Relaxed structures: Cr(110) on Al2O3(0001) (corundum structure)

The metal film is strained to fit the substrate, and the learned potential PET-MAD placed it. DFT then relaxed the substrate's upper half and the film's two nearest planes, with the rest of the film rigid.

The substrate's slab alone (40 Al and 60 O atoms), relaxed in r2SCAN+rVV10:
100
Lattice="0 8.2309 0 -11.8803 4.1154 0 0 0 26.0602" pbc="T T F"
Al -4.754 2.741 5.5
Al -0.002 2.741 5.5
Al -7.13 6.857 5.5
Al -2.378 6.857 5.5
Al -9.506 10.972 5.5
O -0.876 1.307 5.658
O -3.074 2.702 5.659
O -10.311 4.216 5.658
O -5.559 4.216 5.658
O -0.807 4.216 5.658
O -8.004 5.422 5.658
O -3.252 5.422 5.658
O -10.203 6.817 5.659
O -5.45 6.817 5.659
O -0.698 6.817 5.659
O -7.935 8.332 5.658
O -3.183 8.332 5.658
O -10.38 9.538 5.658
O -5.628 9.537 5.658
O -7.827 10.933 5.659
Al -7.13 4.114 6.536
Al -2.378 4.114 6.536
Al -9.506 8.229 6.536
Al -4.754 8.229 6.536
Al -0.002 8.229 6.536
Al -2.378 1.37 6.803
Al -9.506 5.486 6.803
Al -4.754 5.486 6.803
Al -0.002 5.486 6.803
Al -7.13 9.601 6.803
O -6.387 2.836 7.804
O -1.635 2.836 7.804
O -8.607 4.111 7.804
O -3.855 4.111 7.804
O -11.146 5.396 7.804
O -6.394 5.396 7.804
O -1.641 5.396 7.804
O -8.763 6.952 7.804
O -4.011 6.952 7.804
O -10.983 8.226 7.804
O -6.231 8.226 7.804
O -1.479 8.226 7.804
O -8.77 9.512 7.804
O -4.017 9.512 7.804
O -11.139 11.067 7.804
Al -4.752 2.744 8.661
Al 0 2.744 8.661
Al -7.128 6.859 8.661
Al -2.376 6.859 8.661
Al -9.504 10.975 8.661
Al 0 -0.001 9.115
Al -7.129 4.115 9.115
Al -2.377 4.115 9.115
Al -9.505 8.23 9.115
Al -4.753 8.23 9.115
O -0.735 1.46 9.988
O -3.274 2.749 9.988
O -10.249 4.021 9.988
O -5.497 4.021 9.988
O -0.745 4.021 9.988
O -7.863 5.575 9.988
O -3.111 5.575 9.988
O -10.402 6.864 9.988
O -5.65 6.864 9.988
O -0.898 6.864 9.988
O -7.873 8.136 9.988
O -3.121 8.136 9.988
O -10.239 9.69 9.988
O -5.487 9.69 9.988
O -8.026 10.979 9.988
Al -2.377 1.371 10.989
Al -9.505 5.486 10.989
Al -4.753 5.486 10.989
Al -0.001 5.486 10.989
Al -7.129 9.602 10.989
Al -4.753 2.743 11.26
Al -0.001 2.743 11.26
Al -7.129 6.858 11.26
Al -2.377 6.858 11.26
Al -9.505 10.973 11.26
O -3.878 1.434 12.133
O -6.324 2.639 12.133
O -1.572 2.639 12.133
O -8.81 4.155 12.133
O -4.058 4.155 12.133
O -11.006 5.549 12.133
O -6.254 5.549 12.133
O -1.502 5.549 12.133
O -8.7 6.754 12.133
O -3.948 6.754 12.133
O -11.186 8.27 12.133
O -6.434 8.27 12.133
O -1.681 8.27 12.133
O -8.63 9.665 12.133
O -11.076 10.87 12.133
Al -7.129 4.114 12.281
Al -2.377 4.114 12.281
Al -9.505 8.23 12.281
Al -4.753 8.23 12.281
Al -0.001 8.23 12.281

The strained film alone (64 Cr atoms), relaxed in r2SCAN+rVV10:
64
Lattice="0 8.2309 0 -11.8803 4.1154 0 0 0 26.0602" pbc="T T F"
Cr -4.227 1.956 14.571
Cr -1.257 1.956 14.571
Cr -8.682 4.014 14.571
Cr -5.712 4.014 14.571
Cr -2.742 4.014 14.571
Cr -10.167 6.072 14.571
Cr -7.197 6.072 14.571
Cr -4.227 6.071 14.571
Cr -1.257 6.071 14.571
Cr -11.652 8.129 14.571
Cr -8.682 8.129 14.571
Cr -5.712 8.129 14.571
Cr -2.742 8.129 14.571
Cr -10.167 10.187 14.571
Cr -7.197 10.187 14.571
Cr -11.652 12.245 14.571
Cr -2.742 1.956 16.663
Cr -10.167 4.014 16.663
Cr -7.197 4.014 16.663
Cr -4.227 4.014 16.663
Cr -1.257 4.014 16.663
Cr -11.653 6.071 16.663
Cr -8.682 6.071 16.663
Cr -5.712 6.071 16.663
Cr -2.742 6.071 16.663
Cr -10.167 8.129 16.663
Cr -7.197 8.129 16.663
Cr -4.227 8.129 16.663
Cr -1.257 8.129 16.663
Cr -11.653 10.187 16.663
Cr -8.682 10.187 16.663
Cr -5.712 10.187 16.663
Cr -4.227 1.956 18.757
Cr -1.257 1.956 18.757
Cr -8.683 4.014 18.757
Cr -5.712 4.014 18.757
Cr -2.742 4.014 18.757
Cr -10.168 6.071 18.757
Cr -7.198 6.071 18.757
Cr -4.227 6.071 18.757
Cr -1.257 6.071 18.757
Cr -11.653 8.129 18.757
Cr -8.683 8.129 18.757
Cr -5.712 8.129 18.757
Cr -2.742 8.129 18.757
Cr -10.168 10.187 18.757
Cr -7.198 10.187 18.757
Cr -11.653 12.245 18.757
Cr -2.742 1.956 20.84
Cr -10.168 4.014 20.84
Cr -7.198 4.014 20.84
Cr -4.227 4.014 20.84
Cr -1.257 4.014 20.84
Cr -11.653 6.071 20.84
Cr -8.683 6.071 20.84
Cr -5.712 6.071 20.84
Cr -2.742 6.071 20.84
Cr -10.168 8.129 20.84
Cr -7.198 8.129 20.84
Cr -4.227 8.129 20.84
Cr -1.257 8.129 20.84
Cr -11.653 10.187 20.84
Cr -8.683 10.187 20.84
Cr -5.712 10.187 20.84
